Relaxed structures from a DFT study of EtCOOH adsorbed on bare Ge(100), with buckled dimers (p(2×2))

They can include metastable forms and reference structures, such as a clean host or a free molecule. Learned potentials proposed many of the starting structures, and made any amorphous part.

A slab (C3Ge56H22O2), relaxed in r2SCAN+rVV10 with the first 32 atoms held:
83
Lattice="11.3135 0 0 0 11.3135 0 0 0 31" pbc="T T F"
H 3.683 0.842 5.007
H 9.322 0.855 5
H 4.815 1.974 5.007
H 10.459 1.992 5
H 0.855 3.665 5
H 6.498 3.683 5.007
H 1.992 4.802 5
H 7.63 4.815 5.007
H 3.665 6.511 5
H 9.34 6.498 5.007
H 4.802 7.649 5
H 10.472 7.63 5.007
H 0.842 9.34 5.007
H 6.511 9.322 5
H 1.974 10.472 5.007
H 7.649 10.459 5
Ge 2.828 0 5.938
Ge 8.485 0 5.938
Ge 0 2.828 5.938
Ge 5.657 2.828 5.938
Ge 2.828 5.657 5.938
Ge 8.485 5.657 5.938
Ge 0 8.485 5.938
Ge 5.657 8.485 5.938
Ge 1.414 1.414 7.353
Ge 7.071 1.414 7.353
Ge 4.243 4.243 7.353
Ge 9.899 4.243 7.353
Ge 1.414 7.071 7.353
Ge 7.071 7.071 7.353
Ge 4.243 9.899 7.353
Ge 9.899 9.899 7.353
Ge 11.306 0.007 8.763
Ge 8.526 2.785 8.76
Ge 2.786 2.871 8.761
Ge 0.016 5.648 8.755
Ge 5.647 5.667 8.761
Ge 2.871 8.441 8.762
Ge 8.441 8.529 8.76
Ge 5.664 11.304 8.758
Ge 4.228 1.437 10.082
Ge 7.093 4.223 10.08
Ge 9.891 7.095 10.069
Ge 1.44 9.88 10.088
Ge 9.918 1.393 10.261
Ge 1.396 4.266 10.262
Ge 4.259 7.049 10.267
Ge 7.044 9.92 10.26
Ge 8.489 5.679 11.438
Ge 2.832 0.007 11.473
Ge 5.633 2.85 11.462
Ge 11.306 8.494 11.471
Ge 8.473 0.004 11.717
Ge 11.309 2.834 11.715
Ge 2.825 5.655 11.731
Ge 5.654 8.485 11.721
Ge 7.062 1.559 13.036
Ge 9.738 4.227 13.032
Ge 7.231 7.076 13.005
Ge 1.556 1.448 13.06
Ge 4.22 4.088 13.053
Ge 1.428 7.221 13.062
Ge 9.846 9.748 13.067
Ge 4.082 9.859 13.07
Ge 4.929 0.695 13.847
Ge 10.596 6.36 13.843
Ge 0.675 10.622 13.841
Ge 6.286 5.033 14
Ge 8.038 3.254 14.591
Ge 3.259 2.399 14.665
Ge 8.887 8.032 14.651
Ge 2.361 8.931 14.664
O 5.763 5.826 15.808
H 7.55 4.376 16.475
H 5.398 8.444 16.665
C 6.369 5.839 16.894
O 7.337 5.027 17.214
H 4.07 7.415 17.181
C 5.005 7.87 17.505
C 6.004 6.821 17.959
H 6.942 7.265 18.304
H 4.788 8.559 18.32
H 5.629 6.237 18.806

A slab (C3Ge56H22O2), relaxed in r2SCAN+rVV10 with the first 32 atoms held:
83
Lattice="11.3135 0 0 0 11.3135 0 0 0 31" pbc="T T F"
H 3.683 0.842 5.007
H 9.322 0.855 5
H 4.815 1.974 5.007
H 10.459 1.992 5
H 0.855 3.665 5
H 6.498 3.683 5.007
H 1.992 4.802 5
H 7.63 4.815 5.007
H 3.665 6.511 5
H 9.34 6.498 5.007
H 4.802 7.649 5
H 10.472 7.63 5.007
H 0.842 9.34 5.007
H 6.511 9.322 5
H 1.974 10.472 5.007
H 7.649 10.459 5
Ge 2.828 0 5.938
Ge 8.485 0 5.938
Ge 0 2.828 5.938
Ge 5.657 2.828 5.938
Ge 2.828 5.657 5.938
Ge 8.485 5.657 5.938
Ge 0 8.485 5.938
Ge 5.657 8.485 5.938
Ge 1.414 1.414 7.353
Ge 7.071 1.414 7.353
Ge 4.243 4.243 7.353
Ge 9.899 4.243 7.353
Ge 1.414 7.071 7.353
Ge 7.071 7.071 7.353
Ge 4.243 9.899 7.353
Ge 9.899 9.899 7.353
Ge 11.306 0.007 8.762
Ge 8.526 2.785 8.759
Ge 2.786 2.87 8.761
Ge 0.017 5.647 8.754
Ge 5.647 5.667 8.761
Ge 2.871 8.44 8.762
Ge 8.441 8.529 8.759
Ge 5.663 11.305 8.758
Ge 4.228 1.437 10.083
Ge 7.093 4.222 10.08
Ge 9.892 7.095 10.066
Ge 1.44 9.88 10.087
Ge 9.918 1.392 10.261
Ge 1.395 4.264 10.262
Ge 4.258 7.048 10.266
Ge 7.043 9.92 10.259
Ge 8.492 5.677 11.434
Ge 2.832 0.005 11.474
Ge 5.633 2.85 11.463
Ge 11.305 8.493 11.47
Ge 8.472 0.003 11.717
Ge 11.308 2.833 11.715
Ge 2.824 5.654 11.73
Ge 5.654 8.484 11.719
Ge 7.061 1.557 13.037
Ge 9.735 4.223 13.033
Ge 7.232 7.074 12.998
Ge 1.556 1.447 13.059
Ge 4.218 4.087 13.055
Ge 1.425 7.219 13.059
Ge 9.845 9.747 13.065
Ge 4.081 9.855 13.071
Ge 4.927 0.692 13.846
Ge 10.594 6.356 13.842
Ge 0.674 10.621 13.841
Ge 6.286 5.034 13.996
Ge 8.034 3.253 14.592
Ge 8.885 8.029 14.646
Ge 3.257 2.397 14.666
Ge 2.357 8.927 14.662
O 5.788 5.857 15.797
H 7.577 4.418 16.47
H 5.863 8.622 16.511
C 6.44 5.922 16.855
H 4.363 7.801 16.935
O 7.405 5.109 17.181
C 5.325 8.132 17.324
C 6.131 6.968 17.876
H 5.144 8.867 18.107
H 7.083 7.285 18.307
H 5.594 6.457 18.685

A slab (C3Ge56H22O2), relaxed in r2SCAN+rVV10 with the first 32 atoms held:
83
Lattice="11.3135 0 0 0 11.3135 0 0 0 31" pbc="T T F"
H 3.683 0.842 5.007
H 9.322 0.855 5
H 4.815 1.974 5.007
H 10.459 1.992 5
H 0.855 3.665 5
H 6.498 3.683 5.007
H 1.992 4.802 5
H 7.63 4.815 5.007
H 3.665 6.511 5
H 9.34 6.498 5.007
H 4.802 7.649 5
H 10.472 7.63 5.007
H 0.842 9.34 5.007
H 6.511 9.322 5
H 1.974 10.472 5.007
H 7.649 10.459 5
Ge 2.828 0 5.938
Ge 8.485 0 5.938
Ge 0 2.828 5.938
Ge 5.657 2.828 5.938
Ge 2.828 5.657 5.938
Ge 8.485 5.657 5.938
Ge 0 8.485 5.938
Ge 5.657 8.485 5.938
Ge 1.414 1.414 7.353
Ge 7.071 1.414 7.353
Ge 4.243 4.243 7.353
Ge 9.899 4.243 7.353
Ge 1.414 7.071 7.353
Ge 7.071 7.071 7.353
Ge 4.243 9.899 7.353
Ge 9.899 9.899 7.353
Ge 11.297 0.009 8.754
Ge 8.528 2.786 8.762
Ge 2.788 2.872 8.759
Ge 0.008 5.649 8.763
Ge 5.651 5.665 8.758
Ge 2.873 8.44 8.759
Ge 8.443 8.529 8.762
Ge 5.667 11.303 8.761
Ge 4.221 1.434 10.08
Ge 7.085 4.218 10.084
Ge 9.873 7.089 10.088
Ge 1.422 9.874 10.066
Ge 9.919 1.392 10.262
Ge 1.397 4.264 10.262
Ge 4.271 7.049 10.259
Ge 7.056 9.922 10.266
Ge 2.822 11.292 11.435
Ge 5.681 2.804 11.464
Ge 8.482 5.65 11.474
Ge 0.009 8.475 11.47
Ge 8.491 0.002 11.731
Ge 0.007 2.822 11.716
Ge 2.843 5.651 11.718
Ge 5.661 8.485 11.719
Ge 1.58 1.434 13.035
Ge 4.254 4.098 13.039
Ge 4.083 9.895 12.998
Ge 7.097 1.568 13.056
Ge 9.759 4.209 13.06
Ge 7.234 7.114 13.071
Ge 1.47 7.222 13.065
Ge 9.891 9.751 13.06
Ge 6.388 4.964 13.847
Ge 10.641 6.348 13.841
Ge 0.722 10.613 13.842
Ge 5.03 0.621 13.998
Ge 3.282 2.401 14.597
Ge 2.431 8.939 14.646
Ge 8.058 3.259 14.666
Ge 8.958 8.042 14.662
O 5.53 11.103 15.797
H 3.735 1.217 16.473
H 5.62 8.375 16.48
C 4.876 11.028 16.852
H 7.044 9.258 17.019
O 3.906 0.523 17.18
C 6.078 8.869 17.338
C 5.179 9.973 17.865
H 6.248 8.122 18.113
H 4.217 9.594 18.219
H 5.627 10.487 18.723

A slab (C3Ge56H22O2), relaxed in r2SCAN+rVV10 with the first 32 atoms held:
83
Lattice="11.3135 0 0 0 11.3135 0 0 0 31" pbc="T T F"
H 3.683 0.842 5.007
H 9.322 0.855 5
H 4.815 1.974 5.007
H 10.459 1.992 5
H 0.855 3.665 5
H 6.498 3.683 5.007
H 1.992 4.802 5
H 7.63 4.815 5.007
H 3.665 6.511 5
H 9.34 6.498 5.007
H 4.802 7.649 5
H 10.472 7.63 5.007
H 0.842 9.34 5.007
H 6.511 9.322 5
H 1.974 10.472 5.007
H 7.649 10.459 5
Ge 2.828 0 5.938
Ge 8.485 0 5.938
Ge 0 2.828 5.938
Ge 5.657 2.828 5.938
Ge 2.828 5.657 5.938
Ge 8.485 5.657 5.938
Ge 0 8.485 5.938
Ge 5.657 8.485 5.938
Ge 1.414 1.414 7.353
Ge 7.071 1.414 7.353
Ge 4.243 4.243 7.353
Ge 9.899 4.243 7.353
Ge 1.414 7.071 7.353
Ge 7.071 7.071 7.353
Ge 4.243 9.899 7.353
Ge 9.899 9.899 7.353
Ge 11.304 0.01 8.761
Ge 8.53 2.786 8.762
Ge 2.787 2.871 8.762
Ge 0.009 5.639 8.754
Ge 5.649 5.665 8.763
Ge 2.872 8.444 8.76
Ge 8.44 8.53 8.759
Ge 5.664 11.307 8.758
Ge 4.218 1.428 10.085
Ge 7.089 4.216 10.087
Ge 9.875 7.078 10.066
Ge 1.434 9.877 10.08
Ge 9.922 1.399 10.266
Ge 1.392 4.262 10.263
Ge 4.264 7.053 10.262
Ge 7.049 9.928 10.259
Ge 11.293 8.477 11.433
Ge 2.804 0.024 11.466
Ge 5.651 2.825 11.474
Ge 8.476 5.664 11.47
Ge 8.485 0.004 11.719
Ge 0.002 2.833 11.731
Ge 2.823 5.663 11.716
Ge 5.652 8.499 11.718
Ge 1.435 7.237 13.034
Ge 9.896 9.737 12.995
Ge 4.099 9.91 13.039
Ge 1.567 1.439 13.06
Ge 7.115 1.576 13.071
Ge 4.21 4.102 13.06
Ge 9.751 4.233 13.059
Ge 7.222 7.125 13.065
Ge 4.965 0.731 13.847
Ge 6.349 4.983 13.841
Ge 10.615 6.377 13.841
Ge 0.621 10.683 13.998
Ge 8.94 8.085 14.643
Ge 2.404 8.938 14.597
Ge 3.261 2.401 14.667
Ge 8.044 3.3 14.663
O 11.091 11.162 15.799
H 8.317 11.108 16.418
H 1.204 9.366 16.468
C 10.995 10.482 16.837
H 9.137 1.261 16.946
O 0.492 9.513 17.163
C 8.781 0.286 17.275
C 9.913 10.752 17.83
H 8.018 0.438 18.038
H 9.568 9.782 18.194
H 10.395 11.236 18.688
